Relaxed structures from a DFT study of one Cd atom on free-standing monolayer h-BN with a four-atom hole (one B and its three neighbours)

They can include metastable forms and reference structures, such as a clean host or a free molecule. Learned potentials proposed many of the starting structures, and made any amorphous part.

A slab (B35CdN33), relaxed in r2SCAN+rVV10:
69
Lattice="14.9964 0 0 -7.4982 12.9873 0 0 0 14" pbc="T T F"
B 7.497 0 5.722
N 2.268 1.31 5.71
N 12.726 1.31 5.706
N 4.927 1.429 5.722
N 7.497 1.444 5.725
N 10.068 1.429 5.719
B -1.007 2.126 5.71
B 1.005 2.126 5.713
B 3.614 2.087 5.72
B 11.381 2.087 5.713
B 6.214 2.153 5.726
B 8.78 2.153 5.723
N -1.22 3.572 5.709
N 1.218 3.572 5.716
N 3.701 3.553 5.724
N 6.234 3.6 5.729
N 8.76 3.6 5.723
N 11.294 3.553 5.711
B -2.474 4.298 5.709
B -0.001 4.337 5.712
B 2.472 4.298 5.722
B 4.971 4.306 5.728
B 7.497 4.329 5.726
B 10.023 4.306 5.716
N -2.498 5.756 5.708
N -0.001 5.773 5.711
N 2.496 5.756 5.722
N 4.999 5.771 5.729
N 7.497 5.787 5.724
N 9.996 5.771 5.713
B -3.75 6.494 5.709
B -1.254 6.49 5.709
B 1.252 6.49 5.717
B 3.748 6.494 5.726
B 6.254 6.528 5.726
B 8.74 6.528 5.717
N -3.763 7.947 5.708
N -1.254 7.935 5.709
N 1.252 7.935 5.716
N 3.761 7.947 5.726
N 6.271 8.005 5.723
N 8.723 8.005 5.712
B -5.014 8.697 5.709
B -2.505 8.657 5.709
B -0.001 8.658 5.713
B 2.503 8.657 5.722
B 5.012 8.697 5.725
B 7.497 8.813 5.715
N -5.015 10.145 5.708
N -2.5 10.101 5.708
N -0.001 10.105 5.714
N 2.498 10.101 5.723
N 5.013 10.145 5.723
N 7.497 10.367 5.708
B -3.743 10.819 5.71
B -1.252 10.827 5.713
B 1.25 10.827 5.72
B 3.741 10.819 5.724
B -6.161 11.053 5.709
B 6.159 11.053 5.716
N -3.796 12.257 5.713
N -1.266 12.271 5.717
N 1.264 12.272 5.722
N 3.794 12.257 5.721
B -5.155 12.795 5.712
B 5.153 12.795 5.715
B -2.541 12.98 5.718
B 2.539 12.98 5.721
Cd 14.978 0.01 8.294
